Relaxed point defects in InSiTe3 (P-31m)

Each is one defect in a periodic cell, named by the atoms that it adds and removes. Nearby atoms may have rearranged, and its site needn't be the most stable one. Unless it was free, the lattice is the bulk crystal's, which may come from another functional.

Na in place of one Si atom (In10NaSi9Te30, charge -3), relaxed in r2SCAN+rVV10:
50
Lattice="-3.5382 -6.1283 7.2124 -10.6146 6.1283 0 -10.6146 -6.1283 -7.2124" pbc="T T T"
Te -18.873 -0.052 -5.653
Te -11.827 -4.16 -5.616
Te -15.368 -2.117 -5.546
Na -10.559 -6.154 -3.864
Te -16.485 -8.174 -2.093
Te -20.063 -6.083 -2.066
Te -13.014 2.036 -2.095
Te -16.476 -4.013 -1.989
Te -12.947 -2.083 -1.983
Te -5.93 -2.095 -1.962
Te -9.497 -0.018 -1.952
Te -13.021 -10.269 -1.871
Te -12.959 -6.17 -1.858
Te -16.592 -0.023 -1.913
Te -9.441 -4.087 -1.763
Te -20.013 -2.033 -1.776
Si -17.671 -6.111 -1.327
Si -14.157 -0.015 -1.247
Si -7.105 -0.006 -1.203
Si -10.633 -6.134 -0.9
In -3.485 -1.958 -0.228
In -10.544 2.16 -0.216
In -14.161 -8.296 -0.074
In -21.322 -4.129 -0.097
In -14.148 -4.096 -0.006
In -7.032 -4.089 0.047
In -17.63 -2.073 0.052
In -10.701 -1.962 0.078
Si -17.688 -6.174 0.986
Si -14.134 0.037 1.069
Si -7.067 0.02 1.112
Si -10.634 -6.14 1.391
Te -11.765 4.108 1.51
Te -15.316 -6.216 1.798
Te -18.919 -4.123 1.782
Te -4.679 -3.993 1.791
Te -4.657 0.002 1.784
Te -11.764 0.149 1.844
Te -8.236 2.107 1.828
Te -8.264 -2.057 1.877
Te -15.312 -2.024 1.915
Te -11.807 -8.251 1.999
Te -8.18 -6.14 1.984
Te -11.871 -4.046 2.022
Te -9.448 -4.082 5.188
Te -5.752 -6.098 5.296
Te -13.009 -1.885 5.267
In -7.038 -4.127 6.995
In -10.667 -2.037 6.986
Si -14.146 0.008 6.996

Na in place of one Si atom (In10NaSi9Te30, charge -1), loosely relaxed in r2SCAN+rVV10:
50
Lattice="-3.5382 -6.1283 7.2124 -10.6146 6.1283 0 -10.6146 -6.1283 -7.2124" pbc="T T T"
Te -11.745 -4.206 -5.764
Te -18.979 -0.043 -5.795
Te -15.358 -2.122 -5.507
Na -10.545 -6.041 -3.826
Te -16.455 -8.164 -2.067
Te -20.067 -6.1 -2.081
Te -13.004 2.021 -2.031
Te -13.041 -10.302 -1.858
Te -16.491 -3.999 -1.94
Te -12.971 -2.122 -1.881
Te -5.923 -2.137 -1.931
Te -9.511 -0.071 -1.917
Te -12.963 -6.09 -1.797
Te -20.025 -2.006 -1.809
Te -16.603 -0.02 -1.847
Te -9.435 -4.064 -1.696
Si -17.682 -6.114 -1.301
Si -14.171 -0.019 -1.187
Si -7.102 -0.047 -1.188
Si -10.614 -6.124 -0.86
In -21.281 -4.113 -0.15
In -3.514 -1.988 -0.176
In -10.574 2.096 -0.187
In -14.129 -8.227 -0.111
In -14.194 -4.064 0.06
In -7.001 -4.091 0.123
In -17.658 -2.076 0.091
In -10.656 -1.997 0.115
Si -17.706 -6.167 1.011
Si -14.129 0.032 1.128
Si -7.054 0.024 1.125
Si -10.617 -6.153 1.432
Te -11.705 4.215 1.449
Te -15.321 -6.176 1.816
Te -18.94 -4.127 1.813
Te -4.637 0.018 1.793
Te -8.264 2.118 1.796
Te -4.646 -3.992 1.882
Te -8.235 -2.052 1.919
Te -11.729 0.097 1.854
Te -11.833 -8.279 1.952
Te -8.168 -6.161 2.037
Te -11.85 -4.036 2.036
Te -15.306 -2.041 1.951
Te -9.468 -4.122 5.169
Te -5.762 -6.126 5.345
Te -13.065 -1.913 5.32
In -7.077 -4.103 6.984
In -10.639 -2.072 6.957
Si -14.154 0.005 6.96

Na in place of one Si atom (In10NaSi9Te30, charge +1), loosely relaxed in r2SCAN+rVV10:
50
Lattice="-3.5382 -6.1283 7.2124 -10.6146 6.1283 0 -10.6146 -6.1283 -7.2124" pbc="T T T"
Te -17.965 -0.465 -5.366
Te -12.579 -3.574 -5.291
Te -15.241 -1.973 -5.144
Na -10.183 -5.468 -4.487
Te -20.036 -6.079 -1.986
Te -16.507 -4.048 -1.992
Te -5.997 -2.17 -1.982
Te -12.964 2.075 -1.965
Te -16.462 -8.165 -1.938
Te -20.134 -2.153 -1.882
Te -12.902 -2.04 -1.858
Te -9.536 -0.115 -1.929
Te -16.55 0.075 -1.854
Te -13.051 -6.269 -1.843
Te -9.487 -4.136 -1.777
Si -7.136 -0.079 -1.221
Te -13.162 -10.532 -1.128
Si -17.678 -6.121 -1.149
Si -14.137 0.032 -1.134
Si -10.674 -6.222 -1.042
In -3.653 -2.057 -0.183
In -14.164 -4.05 -0.116
In -17.66 -2.023 -0.113
In -10.595 1.954 -0.118
In -7.036 -4.104 0.119
In -10.652 -2.019 0.134
In -14.307 -8.097 0.232
In -21.048 -4.194 0.176
Si -7.103 -0.051 1.09
Si -17.612 -6.019 1.165
Si -14.108 0.085 1.174
Si -10.639 -6.201 1.261
Te -11.542 4.47 1.275
Te -4.693 -0.036 1.748
Te -15.299 -2.002 1.826
Te -8.249 2.06 1.754
Te -8.208 -6.191 1.918
Te -15.233 -5.888 1.928
Te -11.856 -4.097 1.931
Te -18.696 -3.894 1.917
Te -4.62 -3.936 1.923
Te -8.277 -2.115 1.913
Te -11.723 0.144 1.936
Te -11.828 -8.305 1.999
Te -13.058 -2.11 5.034
Te -5.957 -6.194 5.084
Te -9.47 -4.132 5.171
Si -14.424 -0.442 6.343
In -10.817 -2.123 6.782
In -7.089 -4.246 6.878

Na in place of one Si atom (In10NaSi9Te30, atomic moments summing to 0.6 μB), relaxed in r2SCAN+rVV10:
50
Lattice="-3.5382 -6.1283 7.2124 -10.6146 6.1283 0 -10.6146 -6.1283 -7.2124" pbc="T T T"
Te -11.737 -4.243 -5.781
Te -19.009 -0.058 -5.819
Te -15.368 -2.126 -5.505
Na -10.566 -6.094 -3.81
Te -16.464 -8.145 -2.071
Te -20.077 -6.093 -2.077
Te -12.983 2.022 -2.066
Te -5.928 -2.158 -1.95
Te -13.046 -10.299 -1.865
Te -16.491 -3.983 -1.93
Te -12.947 -2.121 -1.88
Te -9.503 -0.086 -1.94
Te -12.966 -6.1 -1.791
Te -20.032 -2.021 -1.794
Te -16.594 -0.007 -1.844
Te -9.438 -4.075 -1.693
Si -17.69 -6.095 -1.297
Si -7.089 -0.058 -1.212
Si -14.157 -0.014 -1.2
Si -10.617 -6.133 -0.842
In -3.518 -1.986 -0.23
In -10.544 2.083 -0.235
In -14.163 -8.204 -0.106
In -21.278 -4.104 -0.128
In -14.198 -4.058 0.059
In -7.003 -4.098 0.131
In -17.656 -2.065 0.096
In -10.646 -2.005 0.123
Si -17.732 -6.157 1.017
Si -7.044 0.019 1.103
Si -14.115 0.052 1.117
Te -11.696 4.198 1.414
Si -10.628 -6.16 1.45
Te -15.339 -6.181 1.821
Te -18.948 -4.114 1.835
Te -4.619 0.019 1.758
Te -11.712 0.125 1.841
Te -8.254 2.114 1.771
Te -4.624 -3.963 1.867
Te -8.223 -2.051 1.916
Te -11.859 -8.29 1.962
Te -8.173 -6.171 2.049
Te -11.867 -4.039 2.048
Te -15.299 -2.022 1.951
Te -9.461 -4.126 5.138
Te -5.75 -6.107 5.299
Te -13.049 -1.886 5.268
In -10.629 -2.085 6.939
Si -14.157 0.004 6.911
In -7.086 -4.08 6.96
